Relaxed structures: amorphous Si76Y16Ti8 oxynitride with 17% N

A learned potential made each cell by melting and quenching, and set its density. DFT then relaxed only the atoms.

A cell of the glass (N9O42Si22Ti2Y5), relaxed in r2SCAN:
80
Lattice="10.3442 0 0 0 10.3442 0 0 0 10.3442" pbc="T T T"
O 4.221 6.325 0.346
Si 8.921 8.822 0.585
Si 8.824 3.06 0.716
O 8.241 4.636 0.748
Si 0.551 7.427 0.733
N 0.259 9.235 0.742
O 2.593 2.234 0.867
O 0.066 3.15 0.949
Si 6.025 9.424 0.881
N 9.158 7.184 1.115
N 7.673 9.667 1.386
O 5.649 0.621 1.492
Si 8.111 5.985 1.716
Si 4.949 6.771 1.69
O 5.101 8.408 1.72
O 8.114 2.082 1.786
Si 1.458 2.942 1.796
O 6.519 6.308 1.791
O 1.495 6.86 1.911
Si 7.233 0.796 2.192
O 2.013 4.371 2.29
Ti 0.837 10.202 2.399
O 2.43 9.665 2.507
O 3.947 6.249 2.842
Si 2.334 5.847 2.919
Y 3.747 1.033 3.03
N 1.119 1.802 3.045
O 8.578 5.487 3.186
O 9.931 9.54 3.594
O 7.011 0.847 3.747
O 4.132 2.687 4.287
N 1.97 5.932 4.533
Si 8.975 5.811 4.711
O 7.632 8.489 4.7
Si 1.103 1.893 4.791
O 9.808 7.207 4.847
Si 9.292 8.719 4.793
O 4.469 10.294 4.819
O 2.153 0.669 5.073
O 9.896 4.66 5.311
O 5.355 7.461 5.324
N 1.758 3.288 5.514
Si 1.161 4.885 5.547
O 10.03 1.58 5.551
O 7.645 5.995 5.637
Y 6.507 10.303 5.567
Si 3.489 3.139 5.685
Si 6.852 7.387 5.733
Si 3.439 0.175 6.111
Y 3.54 6.622 6.098
O 9.404 9.509 6.199
O 3.991 4.473 6.38
Si 9.646 0.661 6.831
O 3.598 1.8 6.787
O 2.649 9.273 6.848
O 1.35 5.713 7.01
O 4.985 10.073 7.13
O 8.047 1.115 7.224
O 7.071 8.207 7.154
O 7.22 3.694 7.599
O 0.325 0.563 8.041
O 3.917 6.66 8.193
Si 7.356 2.209 8.298
Si 1.027 5.713 8.631
Si 5.103 0.01 8.698
O 9.859 5.037 8.685
O 5.94 1.476 8.768
Si 7.146 8.024 8.779
Y 1.681 9.357 8.767
Ti 8.085 4.713 8.896
Y 3.391 2.609 9.131
O 7.199 6.425 9.07
O 3.626 0.296 9.31
O 4.743 4.17 9.34
O 2.298 4.793 9.252
Si 3.891 5.539 9.313
O 8.51 8.733 9.334
N 8.333 2.749 9.52
N 1.047 7.184 9.465
N 5.935 9.097 9.532

A cell of the glass (N9O44Si23Ti2Y5), relaxed in r2SCAN:
83
Lattice="10.4715 0 0 0 10.4715 0 0 0 10.4715" pbc="T T T"
O 6.275 6.924 0.2
Si 1.335 0.109 0.492
Ti 2.265 7.479 0.529
O 3.711 2.614 0.636
N 2.346 9.22 0.58
O 10.301 9.958 0.63
O 3.827 6.704 1.225
N 6.714 2.227 1.257
O 5.793 4.775 1.295
O 8.838 5.304 1.321
Si 5.39 6.427 1.434
N 5.825 9.901 1.43
O 0.771 6.743 1.472
N 1.439 1.374 1.715
O 8.919 7.935 1.801
Si 9.485 9.465 1.912
Si 6.896 0.665 1.999
Si 9.765 6.576 2.047
O 8.4 0.179 2.082
Ti 3.156 2.117 2.307
Si 6.112 3.508 2.252
O 9.862 3.124 2.514
Si 8.904 4.384 2.737
O 5.995 6.846 2.877
O 3.743 0.559 2.961
Si 0.646 2.197 2.983
Si 5.026 10.029 3.057
O 4.894 3.112 3.222
O 7.413 3.882 3.24
O 10.309 9.427 3.305
O 6.234 0.749 3.501
O 1.97 3.112 3.478
N 9.651 5.692 3.575
O 3.836 6.382 4.215
Si 5.177 7.309 4.225
O 0.1 1.357 4.252
N 4.883 8.948 4.295
Si 10.136 10.31 4.662
Y 2.588 5.11 5.146
O 8.54 10.356 5.085
Y 5.946 2.414 5.255
Si 10.013 5.741 5.268
O 0.145 4.161 5.597
O 0.839 6.621 5.673
N 5.976 6.875 5.733
O 0.507 9.686 5.833
O 4.733 4.197 5.952
O 8.669 6.128 6.081
O 6.181 0.381 6.319
Si 7.713 10.26 6.473
O 7.501 2.951 6.563
Si 5.098 5.658 6.612
Si 7.409 6.861 6.866
O 1.473 2.028 6.987
Si 0.64 3.426 7.011
Y 4.89 9.097 6.95
N 3.609 6.315 7.119
N 7.559 8.663 7.14
Y 1.195 8.378 7.278
O 2.842 10.152 7.438
O 8.505 0.747 7.567
O 1.631 4.592 7.569
Si 8.405 2.363 7.74
O 6.381 5.629 7.691
O 9.806 3.166 7.878
Si 2.3 1.073 8.09
Si 2.676 5.636 8.351
O 3.534 2.086 8.488
O 8.234 6.82 8.538
O 10.019 8.725 8.521
Si 8.463 8.468 8.659
O 1.93 6.848 9.128
O 5.113 8.916 9.079
O 7.909 2.722 9.284
O 3.39 4.646 9.424
O 1.446 0.813 9.451
O 5.582 3.33 9.476
O 6.164 0.692 9.59
Si 3.954 3.155 9.62
Y 7.225 5.316 9.783
O 7.671 9.141 9.907
Si 6.582 2.148 10.032
Si 6.082 9.577 10.166

A cell of the glass (N8O42Si21Ti3Y4), relaxed in r2SCAN:
78
Lattice="10.2227 0 0 0 10.2227 0 0 0 10.2227" pbc="T T T"
Si 5.003 3.912 0.105
O 5.186 7.307 0.057
O 3.161 0.155 0.246
Y 3.146 8.322 0.272
O 6.584 3.689 0.482
Si 4.148 1.183 0.929
Si 6.574 7.068 0.894
Ti 10.121 0.723 1.018
O 5.62 0.482 1.094
O 8.948 4.46 1.117
O 7.224 8.508 1.128
O 8.283 0.672 1.247
N 1.425 5.009 1.174
O 0.43 2.415 1.387
Si 1.169 6.616 1.425
O 4.456 4.524 1.505
Si 0.275 3.989 1.64
Si 6.99 10.051 1.652
O 0.634 9.863 2.148
O 6.609 6.117 2.204
N 2.515 7.456 2.245
O 3.544 1.584 2.415
O 10.113 7.005 2.471
Ti 5.407 4.648 3.033
O 6.817 9.887 3.257
O 0.008 4.126 3.353
O 4.843 8.236 3.417
Y 8.541 5.88 3.507
Si 3.525 7.226 3.585
O 4.304 5.772 3.823
Y 0.755 8.539 3.848
Si 3.737 2.035 3.942
O 7.169 4.21 3.961
N 5.179 2.861 4.124
Si 6.222 8.674 4.133
O 2.557 3.238 4.417
Si 0.725 3.24 4.541
O 7.306 7.508 4.461
N 0.28 1.71 4.74
Si 6.686 2.939 4.915
O 3.39 0.839 5.013
O 7.737 1.702 5.038
N 2.654 7.568 4.999
O 9.205 9.56 4.974
Si 9.189 0.951 5.361
O 9.788 6.723 5.376
O 6.025 9.286 5.651
N 1.038 4.326 5.91
Si 2.671 3.918 6.062
O 8.774 4.529 6.169
O 3.492 5.241 6.416
Si 10.096 5.462 6.384
Y 8.234 8.183 6.441
O 6.494 3.462 6.481
Si 3.117 6.883 6.454
Si 3.119 0.958 6.635
O 3.117 2.592 6.902
O 9.288 0.738 7.038
Si 5.299 9.04 7.103
O 1.734 0.292 7.162
Si 7.528 4.465 7.201
O 6.987 6.011 7.265
N 4.494 7.536 7.267
O 4.341 0.121 7.354
O 2.033 7.12 7.634
O 10.148 8.64 7.836
Si 0.28 0.068 7.898
O 9.999 6.069 7.909
O 6.572 8.613 8.038
Ti 5.645 6.594 8.455
Si 0.703 7.295 8.54
O 8.092 4.034 8.664
O 4.978 4.939 9.043
O 0.277 0.484 9.426
O 7.404 6.169 9.986
N 1.082 7.479 10.131
O 4.309 2.475 10.162
Si 7.837 4.557 10.178

A cell of the glass (N9O42Si22Ti2Y5), relaxed in r2SCAN:
80
Lattice="10.3442 0 0 0 10.3442 0 0 0 10.3442" pbc="T T T"
Ti 6.802 2.05 0.244
Si 1.591 2.736 0.206
N 3.187 3.511 0.173
O 7.589 8.5 0.302
Y 8.99 4.709 0.401
N 2.896 6.394 0.355
N 0.797 4.213 0.606
Si 2.361 4.906 0.845
N 6.137 3.845 0.874
Si 8.919 7.616 0.867
O 9.963 8.867 1.048
Y 1.643 9.587 1.085
O 7.801 6.34 1.299
N 1.199 1.53 1.36
Ti 5.391 9.695 1.561
Y 5.735 5.918 1.733
O 3.729 9.995 1.767
N 6.492 0.932 1.861
O 10.048 6.599 1.927
O 8.957 1.983 2.358
O 2.785 4.792 2.488
Si 0.25 1.971 2.655
O 5.9 8.279 2.762
Si 7.686 1.113 3.025
O 1.623 8.402 3.021
Si 0.499 7.231 3.164
O 0.539 3.464 3.45
O 8.202 9.993 3.569
Si 1.752 4.575 3.676
O 5.763 5.995 3.839
O 0.429 1.057 4.02
O 1.079 5.983 4.079
Si 5.934 7.529 4.245
O 9.87 8.034 4.216
O 7.317 1.985 4.376
Si 8.576 8.896 4.675
O 2.422 3.873 5.024
Y 1.32 9.678 4.952
O 3.282 10.255 5.078
N 7.354 7.876 5.23
O 4.764 8.146 5.181
O 4.867 2.679 5.264
O 5.852 0.272 5.644
Si 6.233 1.85 5.584
Y 0.363 2.603 5.742
Si 4.551 9.637 5.792
O 9.326 9.65 5.94
Si 3.757 3.586 5.985
O 4.407 4.984 6.398
O 1.396 0.944 6.75
O 9.271 3.559 6.888
Si 7.499 7.526 6.936
O 6.878 2.399 6.971
O 3.065 2.836 7.243
O 9.038 6.933 7.202
O 6.355 6.494 7.424
O 4.321 9.389 7.369
Si 8.956 9.899 7.546
O 9.096 1.156 7.583
Si 4.939 5.746 7.721
Si 8.31 2.604 7.767
N 7.504 9.008 7.863
Si 2.238 1.613 7.965
O 3.813 6.817 8.116
O 10.134 9.052 8.338
O 1.231 6.858 8.362
Si 10.053 7.403 8.403
O 3.184 0.73 8.914
O 5.105 4.696 8.915
Si 3.997 9.663 8.911
O 1.193 2.256 9.019
Si 2.647 7.073 9.214
O 8.172 3.127 9.312
O 2.72 8.726 9.451
Si 6.99 9.447 9.48
O 7.603 0.588 9.615
O 5.328 2.085 9.562
O 9.39 6.792 9.766
N 5.329 9.409 9.903
Si 4.837 3.567 10.087

A cell of the glass (N9O44Si23Ti2Y5), relaxed in r2SCAN:
83
Lattice="10.4715 0 0 0 10.4715 0 0 0 10.4715" pbc="T T T"
O 3.24 3.89 0.255
Y 6.889 6.589 0.319
O 0.685 9.954 0.298
Si 3.381 10.119 0.361
Si 1.186 8.427 0.494
O 8.208 3.215 0.563
Si 7.013 2.099 0.744
Si 0.074 0.944 0.78
O 5.672 3.117 0.789
O 7.388 9.064 0.76
Si 0.172 6.376 1.416
N 0.712 4.757 1.532
O 9.265 0.371 1.578
N 0.973 2.037 1.769
O 9.026 6.656 1.913
O 3.036 10.135 1.896
Si 7.901 10.104 1.949
N 1.051 7.735 2.065
N 6.945 1.108 2.171
O 5.501 6.041 2.244
Y 4.077 4.094 2.412
Si 0.834 3.512 2.673
O 4.334 1.96 2.783
O 8.117 8.976 3.13
Y 2.33 1.013 3.349
Si 5.701 1.291 3.308
Si 8.666 7.439 3.35
O 2.31 3.494 3.387
Si 0.985 8.19 3.725
O 5.469 10.219 3.709
Si 5.892 6.328 3.792
O 10.221 3.576 3.871
O 7.489 6.518 3.989
N 0.841 9.838 4.036
O 10.002 7.437 4.236
O 6.015 2.34 4.541
O 5.302 4.909 4.476
O 5.217 7.638 4.465
O 2.075 7.394 4.577
Si 5.318 9.191 4.934
O 0.66 1.591 5.337
Si 0.144 3.175 5.417
Si 5.466 3.567 5.461
O 3.863 9.652 5.503
Si 0.321 10.44 5.507
O 6.612 9.412 5.875
O 9.273 10.134 6.041
O 4.002 3.293 6.102
N 1.314 4.172 6.064
O 9.18 3.179 6.153
Y 1.506 6.459 6.379
O 6.621 3.833 6.533
O 7.385 1.316 6.737
O 1.385 9.941 6.673
Si 7.78 10.214 6.707
Si 2.952 9.585 6.852
Si 7.848 2.844 6.96
Si 2.671 3.843 6.959
O 3.043 8.088 7.442
O 10.335 6.669 7.64
O 3.665 0.31 7.719
O 3.064 5.272 7.676
O 2.336 2.679 8.108
O 7.65 9.606 8.192
O 8.093 3.161 8.504
Si 3.391 1.57 8.68
O 4.709 2.525 8.915
Y 3.898 6.922 9.034
Si 9.969 6.16 9.094
N 10.359 4.462 9.431
O 8.417 6.243 9.498
O 5.757 7.893 9.479
Si 9.183 3.203 9.676
O 5.266 5.202 9.742
Ti 6.551 9.694 9.68
N 10.349 2.008 9.943
O 2.758 0.981 10.049
O 7.087 1.032 10.023
Si 4.733 3.71 10.021
N 0.438 7.02 10.287
O 2.747 8.6 10.328
O 4.888 10.177 10.334
Ti 1.166 3.49 10.422

A cell of the glass (N8O42Si21Ti3Y4), relaxed in r2SCAN:
78
Lattice="10.2227 0 0 0 10.2227 0 0 0 10.2227" pbc="T T T"
O 1.317 4.732 0.116
O 7.742 8.781 0.067
N 8.097 1.249 0.245
N 7.207 5.964 0.337
O 4.309 2.407 0.521
Si 6.706 7.597 0.543
Si 4.717 4.011 0.71
Si 2.33 5.706 0.936
Y 0.168 0.486 1.004
O 8.628 3.754 1.222
N 4.738 10.174 1.474
Si 7.485 4.845 1.637
N 3.646 4.905 1.583
O 1.76 8.899 1.609
Si 3.748 1.424 1.684
O 6.101 3.907 1.692
O 2.104 1.347 1.866
O 6.323 7.955 2.067
O 1.58 6.408 2.211
Y 6.91 1.218 2.349
O 8.909 0.281 2.64
Si 5.162 8.925 2.737
Si 2.143 7.806 2.811
O 7.862 5.664 2.963
O 4.008 2.165 3.121
N 3.84 7.967 3.197
O 7.432 2.672 3.687
Ti 2.062 1.738 3.892
N 6.001 9.835 3.9
O 0.419 2.621 4.136
O 0.749 10.211 4.088
Y 4.353 4.152 4.221
Si 9.341 10.135 4.16
Si 7.478 5.998 4.507
N 1.725 7.782 4.477
O 8.553 8.808 4.604
O 6.534 7.274 4.728
O 2.969 0.471 4.759
Si 3.441 7.427 4.842
O 6.519 4.727 4.941
Si 6.937 8.852 4.983
O 3.806 5.927 5.146
Si 7.107 3.172 5.162
O 8.916 0.986 5.283
O 2.743 3.032 5.351
O 8.784 6.048 5.447
Si 9.768 2.348 5.502
Ti 1.834 9.331 5.524
O 5.784 2.484 5.745
O 8.544 3.343 5.96
O 3.602 8.581 5.999
Y 4.886 0.467 6.106
O 6.543 9.353 6.433
O 0.665 2.128 6.643
Si 2.265 2.488 6.878
O 0.641 9.417 6.875
O 3.196 1.274 7.283
Ti 8.878 6.003 7.268
O 7.125 5.792 7.814
O 9.344 7.587 7.884
O 2.126 3.568 8.107
O 10.053 4.88 8.094
Si 9.93 9.088 8.155
O 8.628 10.095 8.227
Si 0.841 3.997 8.997
O 7.597 3.619 9.092
O 5.929 0.122 9.159
Si 6.731 5.012 9.159
O 5.203 4.546 9.454
Si 7.572 10.196 9.45
O 10.158 2.701 9.586
N 0.569 9.199 9.604
O 3.248 9.486 9.594
O 5.318 7.966 9.98
Si 4.799 9.512 10.035
Si 8.581 2.821 10.085
O 2.491 7.011 10.121
Si 2.005 8.552 10.17
